Relaxed surfaces of N3Hf4Sn2 (Cmcm)

Miller indices refer to the conventional cell with roughly a = 3.2 Å, b = 5.6 Å, c = 31.2 Å. A slab's termination, or an adsorbate's site, needn't be the most stable one. Unless it was free, the lattice is the bulk crystal's, which may come from another functional.

A (001) slab (8 Hf, 6 N and 4 Sn atoms), relaxed in r2SCAN:
18
Lattice="3.1916 0 0 1.5958 2.8062 0 0 0 43.5121" pbc="T T F"
Sn 3.192 0.488 7.4
Hf 3.192 2.339 9.967
N 1.596 1.402 11.245
Hf 3.192 0.462 12.47
N 3.192 2.329 13.911
Hf 3.192 0.458 15.341
N 1.596 1.399 16.553
Hf 3.192 2.338 17.854
Sn 3.192 0.452 20.302
Sn 1.596 2.354 23.21
Hf 1.596 0.468 25.658
N 3.192 1.407 26.959
Hf 1.596 2.348 28.171
N 1.596 0.477 29.601
Hf 1.596 2.344 31.042
N 3.192 1.404 32.267
Hf 1.596 0.467 33.545
Sn 1.596 2.318 36.112

A (111) slab (48 Hf, 36 N and 24 Sn atoms), relaxed in r2SCAN with the first 30 atoms held:
108
Lattice="3.2282 0 0 1.5778 31.5619 0 0 0 33.6437" pbc="T T F"
N 2.099 22.899 14.515
Hf 1.322 8.548 14.648
Hf 2.107 26.83 14.867
Sn 1.331 13.489 15.089
N 2.944 4.4 15.208
N 3.73 20.181 15.207
N 2.944 9.673 15.673
N 3.73 25.455 15.672
Sn 2.115 16.366 15.791
Hf 1.339 3.025 16.013
Hf 2.124 21.307 16.232
N 1.347 6.955 16.365
Hf 2.124 24.167 16.484
Sn 2.981 0.502 16.728
Hf 1.339 10.886 16.707
Hf 3.758 18.725 16.937
Sn 2.115 29.109 16.915
Hf 2.973 5.444 17.16
N 3.749 22.656 17.279
Hf 2.973 8.304 17.412
Hf 3.758 26.586 17.63
Sn 2.981 13.245 17.853
N 1.366 4.156 17.972
N 2.153 19.937 17.97
N 1.366 9.43 18.437
N 2.153 25.211 18.436
Sn 3.766 16.122 18.555
Hf 2.989 2.781 18.777
Hf 3.774 21.063 18.995
N 2.998 6.711 19.129
Sn 3.692 18.416 6.426
Sn 3.83 29.027 7.44
N 2.891 7.67 8.517
Hf 2.114 19.508 8.814
Hf 1.272 6.256 9.061
Hf 1.287 8.96 9.31
Sn 3.669 16.908 9.336
Hf 2.23 27.414 9.555
N 2.869 4.842 9.674
N 3.728 20.742 9.695
N 3.824 25.979 10.147
N 2.901 10.242 10.172
Hf 1.243 3.563 10.497
Sn 3.959 29.759 10.552
Sn 2.773 1.104 10.75
Hf 2.117 21.789 10.736
N 1.286 7.448 10.927
Hf 2.199 24.754 10.964
Hf 1.289 11.35 11.216
Hf 3.761 19.166 11.445
Hf 2.899 5.918 11.711
N 3.753 23.163 11.825
Hf 2.914 8.802 11.975
Sn 2.893 13.7 12.023
Hf 3.824 27.193 12.185
N 1.283 4.576 12.451
N 2.133 20.455 12.451
Sn 2.927 16.6 12.55
N 1.302 9.986 12.939
N 2.167 25.689 12.898
Hf 2.897 3.22 13.259
Hf 3.737 21.56 13.471
N 2.93 7.192 13.634
Hf 3.76 24.407 13.707
Sn 2.898 29.42 13.783
Sn 1.274 0.767 13.87
Hf 2.916 11.158 13.983
Hf 2.12 18.935 14.201
Hf 1.321 5.671 14.398
Hf 3.776 23.94 19.246
Hf 2.977 10.676 19.443
Hf 2.181 18.452 19.661
Sn 3.823 28.844 19.774
Sn 2.198 0.191 19.86
Hf 1.337 5.204 19.936
N 2.167 22.419 20.01
Hf 1.36 8.05 20.173
Hf 2.199 26.391 20.384
N 2.929 3.922 20.746
N 3.795 19.625 20.705
Sn 2.17 13.011 21.093
N 2.963 9.156 21.193
N 3.813 25.035 21.192
Hf 1.272 2.418 21.459
Sn 2.203 15.911 21.621
Hf 2.183 20.809 21.668
N 1.343 6.448 21.818
Hf 2.198 23.692 21.933
Hf 1.336 10.445 22.199
Hf 3.808 18.261 22.428
Hf 2.897 4.856 22.68
N 3.81 22.163 22.716
Hf 2.98 7.822 22.908
Sn 2.323 28.507 22.894
Hf 3.854 26.048 23.147
Sn 2.716 31.414 23.092
N 1.273 3.632 23.497
N 2.195 19.369 23.472
N 1.368 8.869 23.949
N 2.228 24.769 23.97
Hf 2.867 2.196 24.088
Sn 1.427 12.703 24.307
Hf 3.81 20.651 24.334
Hf 3.824 23.355 24.583
Hf 2.982 10.103 24.83
N 2.205 21.941 25.127
Sn 1.267 0.584 26.204
Sn 1.404 11.195 27.218
